Relaxed structures: Pm-3m FeRh(100) on Fm-3m TiC(100)

1 cell of FeRh(100) on 1 of TiC(100), with [001] along [011]; the film is strained by +2.5% and +2.5% in the plane and −2.8% along its normal. The learned potential PET-MAD placed the film on the substrate, for up to three pairs of terminations. DFT then relaxed up to 6 Å on each side of the interface, with the rest of the substrate held and the rest of the film rigid, and the same atoms of each slab alone.

The interface (6 C, 4 Fe, 4 Rh and 6 Ti atoms), relaxed in r2SCAN+rVV10:
20
Lattice="3.0589 0 0 0 3.0589 0 0 0 36" pbc="T T F"
C 3.058 0 6.566
Ti 1.528 1.53 6.667
C 1.528 1.529 8.74
Ti 3.058 0.002 8.756
Ti 1.528 1.532 10.901
C 3.059 3.058 10.893
Ti 0 0 13.057
C 1.529 1.53 13.066
Ti 1.53 1.529 15.198
C 0 3.058 15.239
Ti 0.001 3.058 17.326
C 1.53 1.528 17.396
Fe 1.53 1.527 19.324
Rh 0.001 3.056 20.673
Fe 1.531 1.526 22.128
Rh 0.001 3.056 23.595
Fe 1.531 1.526 25.056
Rh 0.001 3.056 26.508
Fe 1.531 1.526 27.959
Rh 0.001 3.056 29.41

The strained slab of Pm-3m FeRh(100) alone (4 Fe and 4 Rh atoms), relaxed in r2SCAN+rVV10:
8
Lattice="3.0589 0 0 0 3.0589 0 0 0 24" pbc="T T F"
Fe 1.53 1.527 7.094
Rh 0 3.057 8.348
Fe 1.53 1.527 9.823
Rh 0.001 3.056 11.273
Fe 1.53 1.527 12.726
Rh 0.001 3.056 14.177
Fe 1.53 1.527 15.628
Rh 0.001 3.056 17.079

The interface (6 C, 4 Fe, 4 Rh and 6 Ti atoms), relaxed in r2SCAN+rVV10:
20
Lattice="3.0589 0 0 0 3.0589 0 0 0 36" pbc="T T F"
C 3.058 0 6.529
Ti 1.528 1.53 6.63
Ti 3.058 0.002 8.719
C 1.528 1.529 8.703
Ti 1.528 1.532 10.864
C 3.059 3.058 10.856
Ti 3.058 0 13.024
C 1.529 1.53 13.023
C 3.058 0 15.185
Ti 1.529 1.529 15.171
Ti 0 0 17.289
C 1.529 1.529 17.308
Rh 1.53 1.528 19.336
Fe 0 3.058 20.689
Rh 1.53 1.528 22.202
Fe 0 3.057 23.643
Rh 1.53 1.528 25.102
Fe 0 3.057 26.553
Rh 1.53 1.528 28.005
Fe 0 3.057 29.456

The strained slab of Pm-3m FeRh(100) alone (4 Fe and 4 Rh atoms), relaxed in r2SCAN+rVV10:
8
Lattice="3.0589 0 0 0 3.0589 0 0 0 24" pbc="T T F"
Rh 1.531 1.523 7.034
Fe 0.001 3.053 8.27
Rh 1.53 1.523 9.837
Fe 0.001 3.053 11.242
Rh 1.531 1.523 12.726
Fe 0.001 3.053 14.177
Rh 1.531 1.523 15.628
Fe 0.001 3.053 17.079
